Relaxed structures from a DFT study of SiH3(NMe2) adsorbed on bare Al(111)

They can include metastable forms and reference structures, such as a clean host or a free molecule. Learned potentials proposed many of the starting structures, and made any amorphous part.

The free adsorbate (C2H9NSi), relaxed in r2SCAN+rVV10:
13
C2H9NSi
Si -1.259 0.747 0.717
H -0.824 1.907 1.532
H -2.077 -0.197 1.517
H -2.131 1.275 -0.377
C 0.043 -1.43 -0.345
N 0.147 -0.087 0.192
C 1.276 0.648 -0.343
H 0.959 -1.993 -0.133
H -0.108 -1.44 -1.435
H -0.79 -1.961 0.117
H 2.208 0.11 -0.137
H 1.21 0.793 -1.431
H 1.346 1.63 0.127

A slab (Al64C2H9NSi), relaxed in r2SCAN+rVV10 with the first 32 atoms held:
77
Lattice="11.281 0 0 -5.6405 9.7697 0 0 0 28" pbc="T T F"
Al 0 1.628 5
Al 2.82 1.628 5
Al 5.641 1.628 5
Al 8.461 1.628 5
Al -1.41 4.071 5
Al 1.41 4.071 5
Al 4.23 4.071 5
Al 7.051 4.071 5
Al -2.82 6.513 5
Al 0 6.513 5
Al 2.82 6.513 5
Al 5.641 6.513 5
Al -4.23 8.956 5
Al -1.41 8.956 5
Al 1.41 8.956 5
Al 4.23 8.956 5
Al 1.41 0.814 7.303
Al 4.23 0.814 7.303
Al 7.051 0.814 7.303
Al 9.871 0.814 7.303
Al 0 3.257 7.303
Al 2.82 3.257 7.303
Al 5.641 3.257 7.303
Al 8.461 3.257 7.303
Al -1.41 5.699 7.303
Al 1.41 5.699 7.303
Al 4.23 5.699 7.303
Al 7.051 5.699 7.303
Al -2.82 8.141 7.303
Al 0 8.141 7.303
Al 2.82 8.141 7.303
Al 5.641 8.141 7.303
Al 2.808 0.003 9.614
Al 5.621 0.009 9.624
Al 8.445 0.009 9.622
Al 11.275 0.006 9.621
Al 4.223 2.448 9.621
Al 1.401 2.475 9.628
Al 7.031 2.455 9.624
Al 9.854 2.451 9.614
Al 0.01 4.882 9.632
Al 2.79 4.873 9.626
Al 5.628 4.892 9.621
Al 8.445 4.897 9.612
Al -1.427 7.332 9.616
Al 1.389 7.339 9.615
Al 4.226 7.332 9.613
Al 7.045 7.331 9.627
Al -0.015 1.649 11.918
Al 2.799 1.641 11.901
Al 8.435 1.64 11.946
Al -1.422 4.08 11.903
Al 4.2 4.078 11.93
Al -2.84 6.522 11.944
Al -0.011 6.514 11.929
Al 2.794 6.519 11.886
Al 5.626 6.518 11.95
Al 5.622 1.636 11.951
Al 7.031 4.082 11.953
Al -4.242 8.962 11.951
Al -1.431 8.961 11.953
Al 1.386 8.967 11.953
Al 4.215 8.964 11.952
Al 1.383 4.084 12.447
N 1.419 4.088 14.653
H 1.289 1.974 14.818
H 2.938 2.62 14.777
H 3.319 5.018 14.756
H 1.949 6.138 14.822
H -1.113 3.265 14.916
H -0.693 5.7 14.941
C 1.929 2.788 15.162
C 2.313 5.165 15.156
Si -0.219 4.36 15.344
H 1.962 2.791 16.258
H 2.358 5.146 16.25
H -0.022 4.313 16.819

A slab (Al64C2H9NSi), relaxed in r2SCAN+rVV10 with the first 32 atoms held:
77
Lattice="11.281 0 0 -5.6405 9.7697 0 0 0 28" pbc="T T F"
Al 0 1.628 5
Al 2.82 1.628 5
Al 5.641 1.628 5
Al 8.461 1.628 5
Al -1.41 4.071 5
Al 1.41 4.071 5
Al 4.23 4.071 5
Al 7.051 4.071 5
Al -2.82 6.513 5
Al 0 6.513 5
Al 2.82 6.513 5
Al 5.641 6.513 5
Al -4.23 8.956 5
Al -1.41 8.956 5
Al 1.41 8.956 5
Al 4.23 8.956 5
Al 1.41 0.814 7.303
Al 4.23 0.814 7.303
Al 7.051 0.814 7.303
Al 9.871 0.814 7.303
Al 0 3.257 7.303
Al 2.82 3.257 7.303
Al 5.641 3.257 7.303
Al 8.461 3.257 7.303
Al -1.41 5.699 7.303
Al 1.41 5.699 7.303
Al 4.23 5.699 7.303
Al 7.051 5.699 7.303
Al -2.82 8.141 7.303
Al 0 8.141 7.303
Al 2.82 8.141 7.303
Al 5.641 8.141 7.303
Al 2.801 0.006 9.613
Al 5.622 0.011 9.614
Al 8.454 0.004 9.616
Al 11.274 0.004 9.627
Al 1.397 2.448 9.617
Al 9.863 2.445 9.615
Al 4.21 2.453 9.624
Al 7.034 2.451 9.622
Al -0.007 4.918 9.627
Al 2.812 4.89 9.623
Al 5.621 4.897 9.624
Al 8.441 4.895 9.614
Al -1.401 7.321 9.63
Al 1.378 7.317 9.627
Al 4.219 7.336 9.617
Al 7.036 7.34 9.614
Al -0.014 1.638 11.949
Al -1.431 4.091 11.897
Al 1.39 4.088 11.918
Al -2.829 6.522 11.914
Al 2.795 6.521 11.917
Al -4.251 8.967 11.946
Al -1.423 8.957 11.913
Al 1.381 8.961 11.902
Al 4.215 8.963 11.95
Al 2.799 1.637 11.952
Al 5.616 1.642 11.951
Al 8.443 1.638 11.951
Al 4.213 4.081 11.953
Al 7.026 4.085 11.952
Al 5.622 6.527 11.951
Al -0.027 6.526 12.436
N -0.022 6.514 14.646
H -0.969 4.62 14.814
H 0.801 4.567 14.777
H 2.087 6.628 14.791
H 1.265 8.195 14.822
H -2.677 6.706 14.884
H -1.377 8.807 14.887
C -0.062 5.119 15.158
C 1.211 7.162 15.166
Si -1.441 7.394 15.312
H -0.032 5.111 16.254
H 1.224 7.138 16.262
H -1.289 7.295 16.791

A slab (Al64C2H9NSi), relaxed in r2SCAN+rVV10 with the first 32 atoms held:
77
Lattice="11.281 0 0 -5.6405 9.7697 0 0 0 28" pbc="T T F"
Al 0 1.628 5
Al 2.82 1.628 5
Al 5.641 1.628 5
Al 8.461 1.628 5
Al -1.41 4.071 5
Al 1.41 4.071 5
Al 4.23 4.071 5
Al 7.051 4.071 5
Al -2.82 6.513 5
Al 0 6.513 5
Al 2.82 6.513 5
Al 5.641 6.513 5
Al -4.23 8.956 5
Al -1.41 8.956 5
Al 1.41 8.956 5
Al 4.23 8.956 5
Al 1.41 0.814 7.303
Al 4.23 0.814 7.303
Al 7.051 0.814 7.303
Al 9.871 0.814 7.303
Al 0 3.257 7.303
Al 2.82 3.257 7.303
Al 5.641 3.257 7.303
Al 8.461 3.257 7.303
Al -1.41 5.699 7.303
Al 1.41 5.699 7.303
Al 4.23 5.699 7.303
Al 7.051 5.699 7.303
Al -2.82 8.141 7.303
Al 0 8.141 7.303
Al 2.82 8.141 7.303
Al 5.641 8.141 7.303
Al 2.801 0.013 9.614
Al 5.634 0.004 9.612
Al 8.457 0.003 9.625
Al 11.264 0.006 9.617
Al 7.044 2.447 9.615
Al 9.861 2.446 9.616
Al 1.393 2.452 9.626
Al 4.214 2.453 9.623
Al -2.829 4.918 9.625
Al -0.005 4.888 9.618
Al 2.803 4.896 9.627
Al 5.62 4.895 9.618
Al -4.223 7.323 9.63
Al -1.443 7.317 9.624
Al 1.401 7.333 9.614
Al 4.217 7.34 9.616
Al 5.625 1.638 11.948
Al 8.454 1.637 11.946
Al -1.425 4.088 11.906
Al 7.033 4.092 11.905
Al -0.027 6.521 11.914
Al 5.629 6.521 11.913
Al -4.24 8.962 11.914
Al -1.435 8.959 11.899
Al 1.401 8.963 11.939
Al -0.016 1.638 11.953
Al 2.8 1.642 11.958
Al 1.396 4.08 11.955
Al 4.208 4.083 11.959
Al 2.803 6.525 11.953
Al 4.218 8.965 11.951
Al -2.833 6.527 12.433
N -2.833 6.519 14.645
H -1.872 4.63 14.806
H 7.639 4.568 14.786
H 6.338 6.615 14.787
H -4.133 8.189 14.829
H -0.181 6.737 14.883
H -1.501 8.825 14.872
C -2.779 5.124 15.159
C -4.072 7.154 15.167
Si -1.422 7.415 15.308
H -2.798 5.118 16.255
H -4.086 7.124 16.263
H -1.572 7.327 16.787

A slab (Al64C2H9NSi), relaxed in r2SCAN+rVV10 with the first 32 atoms held:
77
Lattice="11.281 0 0 -5.6405 9.7697 0 0 0 28" pbc="T T F"
Al 0 1.628 5
Al 2.82 1.628 5
Al 5.641 1.628 5
Al 8.461 1.628 5
Al -1.41 4.071 5
Al 1.41 4.071 5
Al 4.23 4.071 5
Al 7.051 4.071 5
Al -2.82 6.513 5
Al 0 6.513 5
Al 2.82 6.513 5
Al 5.641 6.513 5
Al -4.23 8.956 5
Al -1.41 8.956 5
Al 1.41 8.956 5
Al 4.23 8.956 5
Al 1.41 0.814 7.303
Al 4.23 0.814 7.303
Al 7.051 0.814 7.303
Al 9.871 0.814 7.303
Al 0 3.257 7.303
Al 2.82 3.257 7.303
Al 5.641 3.257 7.303
Al 8.461 3.257 7.303
Al -1.41 5.699 7.303
Al 1.41 5.699 7.303
Al 4.23 5.699 7.303
Al 7.051 5.699 7.303
Al -2.82 8.141 7.303
Al 0 8.141 7.303
Al 2.82 8.141 7.303
Al 5.641 8.141 7.303
Al 2.805 0.004 9.582
Al 5.635 0.006 9.61
Al 8.457 0.001 9.618
Al 11.268 0.005 9.605
Al -1.429 2.482 9.631
Al 1.403 2.474 9.604
Al 4.229 2.455 9.6
Al 7.045 2.463 9.615
Al 2.785 4.875 9.622
Al 5.62 4.901 9.604
Al -4.216 7.316 9.64
Al -1.447 7.309 9.622
Al 1.391 7.332 9.606
Al 4.225 7.335 9.605
Al -0.006 4.846 9.688
Al -2.807 4.92 9.667
Al -0.004 1.643 11.87
Al 2.811 1.648 11.864
Al 5.631 1.635 11.918
Al 8.43 1.627 11.921
Al 4.208 4.082 11.925
Al 7.01 4.079 11.913
Al -0.016 6.53 11.88
Al 2.806 6.53 11.888
Al 5.607 6.523 11.908
Al -4.245 8.991 11.896
Al -1.427 8.981 11.887
Al 1.394 8.964 11.936
Al 4.216 8.97 11.942
Al -1.454 4.069 12.102
Al -2.858 6.558 12.266
Al 1.43 4.086 12.353
H -2.868 6.565 13.885
Si -0.692 3.853 14.448
N 1.161 4.067 14.414
H 1.589 2 14.644
H 1.02 6.173 14.658
H 2.641 5.498 14.913
H 2.952 3.088 14.978
H -0.848 2.505 15.073
C 1.872 2.954 15.089
C 1.572 5.33 15.074
H -1.109 4.838 15.491
H 1.372 5.275 16.148
H 1.618 2.935 16.153

A slab (Al64C2H9NSi), relaxed in rev-vdW-DF2 with the first 32 atoms held:
77
Lattice="11.4311 0 0 -5.7155 9.8996 0 0 0 28.3724" pbc="T T F"
Al 0 1.65 5.066
Al 2.857 1.65 5.066
Al 5.716 1.65 5.066
Al 8.573 1.65 5.066
Al -1.429 4.125 5.066
Al 1.429 4.125 5.066
Al 4.286 4.125 5.066
Al 7.145 4.125 5.066
Al -2.857 6.6 5.066
Al 0 6.6 5.066
Al 2.857 6.6 5.066
Al 5.716 6.6 5.066
Al -4.286 9.075 5.066
Al -1.429 9.075 5.066
Al 1.429 9.075 5.066
Al 4.286 9.075 5.066
Al 1.429 0.825 7.4
Al 4.286 0.825 7.4
Al 7.145 0.825 7.4
Al 10.002 0.825 7.4
Al 0 3.3 7.4
Al 2.858 3.3 7.4
Al 5.716 3.3 7.4
Al 8.573 3.3 7.4
Al -1.429 5.775 7.4
Al 1.429 5.775 7.4
Al 4.286 5.775 7.4
Al 7.145 5.775 7.4
Al -2.857 8.249 7.4
Al 0 8.249 7.4
Al 2.858 8.249 7.4
Al 5.716 8.249 7.4
Al -1.413 2.462 9.748
Al -2.854 4.945 9.744
Al -4.282 7.426 9.742
Al -1.398 7.406 9.745
Al 4.297 7.42 9.749
Al -2.858 9.895 9.741
Al 0.006 9.899 9.743
Al 2.877 9.891 9.749
Al 1.438 2.468 9.75
Al 4.288 2.475 9.757
Al 7.15 2.472 9.754
Al 2.873 4.941 9.76
Al 5.717 4.949 9.758
Al 0.016 4.974 9.756
Al 1.416 7.398 9.755
Al -5.701 9.891 9.763
Al 0.026 1.639 12.129
Al 2.877 1.634 12.128
Al 5.73 1.639 12.121
Al 8.595 1.637 12.126
Al -1.406 4.13 12.061
Al 1.444 4.124 12.093
Al 4.306 4.114 12.134
Al 7.161 4.117 12.123
Al -2.817 6.589 12.07
Al 2.866 6.586 12.089
Al 5.739 6.591 12.128
Al -1.401 9.045 12.066
Al -4.265 9.062 12.118
Al 1.435 9.051 12.063
Al 4.309 9.057 12.129
Al 0.015 6.591 12.632
N 0.014 6.591 14.857
H 0.861 4.644 14.977
H -0.922 4.681 15.014
H 2.132 6.731 14.974
H -2.656 6.76 15.037
H 1.283 8.299 15.013
H -1.365 8.884 15.03
C -0.013 5.191 15.366
C 1.246 7.257 15.364
Si -1.434 7.473 15.492
H 0.016 5.176 16.47
H 1.275 7.238 16.468
H -1.307 7.401 16.983

A slab (Al64C2H9NSi), relaxed in vdW-DF2 with the first 32 atoms held:
77
Lattice="11.5698 0 0 -5.7849 10.0198 0 0 0 28.7168" pbc="T T F"
Al 0 1.67 5.128
Al 2.892 1.67 5.128
Al 5.785 1.67 5.128
Al 8.678 1.67 5.128
Al -1.446 4.175 5.128
Al 1.446 4.175 5.128
Al 4.338 4.175 5.128
Al 7.231 4.175 5.128
Al -2.892 6.68 5.128
Al 0 6.68 5.128
Al 2.892 6.68 5.128
Al 5.785 6.68 5.128
Al -4.338 9.185 5.128
Al -1.446 9.185 5.128
Al 1.446 9.185 5.128
Al 4.338 9.185 5.128
Al 1.446 0.835 7.49
Al 4.338 0.835 7.49
Al 7.231 0.835 7.49
Al 10.124 0.835 7.49
Al 0 3.34 7.49
Al 2.892 3.34 7.49
Al 5.785 3.34 7.49
Al 8.678 3.34 7.49
Al -1.446 5.845 7.49
Al 1.446 5.845 7.49
Al 4.338 5.845 7.49
Al 7.231 5.845 7.49
Al -2.892 8.349 7.49
Al 0 8.349 7.49
Al 2.892 8.349 7.49
Al 5.785 8.349 7.49
Al -1.418 2.483 9.874
Al 1.473 2.492 9.864
Al 4.355 2.497 9.877
Al 7.251 2.493 9.882
Al -2.867 4.998 9.879
Al 0.027 5.026 9.875
Al 2.915 4.997 9.886
Al 5.8 4.999 9.878
Al -4.319 7.507 9.86
Al -1.408 7.493 9.865
Al 1.445 7.482 9.875
Al 4.361 7.496 9.867
Al -5.754 10.001 9.873
Al -2.876 10.006 9.861
Al 0.021 10.003 9.879
Al 2.926 10.006 9.872
Al -1.387 4.181 12.25
Al -2.825 6.667 12.245
Al 1.47 9.131 12.244
Al 0.052 1.644 12.279
Al 2.933 1.641 12.278
Al 5.822 1.644 12.293
Al 8.725 1.643 12.303
Al 1.475 4.171 12.254
Al 4.375 4.152 12.288
Al 7.272 4.155 12.292
Al 2.907 6.655 12.262
Al 5.827 6.657 12.279
Al -1.401 9.131 12.252
Al -4.296 9.158 12.263
Al 4.386 9.15 12.279
Al 0.038 6.657 12.97
H 1.078 4.746 15.384
N 0.082 6.633 15.389
H 2.196 6.928 15.384
H -0.685 4.64 15.501
H 1.251 8.42 15.505
H -2.575 6.617 15.578
H -1.456 8.799 15.581
C 0.191 5.198 15.833
C 1.31 7.382 15.834
Si -1.417 7.401 16.047
H 0.275 5.128 16.925
H 1.416 7.352 16.925
H -1.333 7.356 17.53

The free adsorbate (C2H9NSi), relaxed in rev-vdW-DF2:
13
C2H9NSi
Si -1.266 0.751 0.719
H -0.825 1.919 1.533
H -2.084 -0.199 1.527
H -2.144 1.276 -0.384
C 0.042 -1.435 -0.347
N 0.149 -0.089 0.192
C 1.282 0.65 -0.341
H 0.967 -2.002 -0.141
H -0.117 -1.446 -1.445
H -0.794 -1.971 0.124
H 2.221 0.109 -0.134
H 1.218 0.8 -1.438
H 1.352 1.639 0.134

The free adsorbate (C2H9NSi), relaxed in vdW-DF2:
13
C2H9NSi
Si -1.278 0.758 0.727
H -0.842 1.917 1.536
H -2.091 -0.183 1.528
H -2.147 1.279 -0.369
C 0.042 -1.45 -0.351
N 0.146 -0.087 0.196
C 1.294 0.657 -0.346
H 0.962 -2.008 -0.145
H -0.114 -1.456 -1.441
H -0.788 -1.983 0.115
H 2.224 0.116 -0.138
H 1.228 0.801 -1.435
H 1.364 1.64 0.124
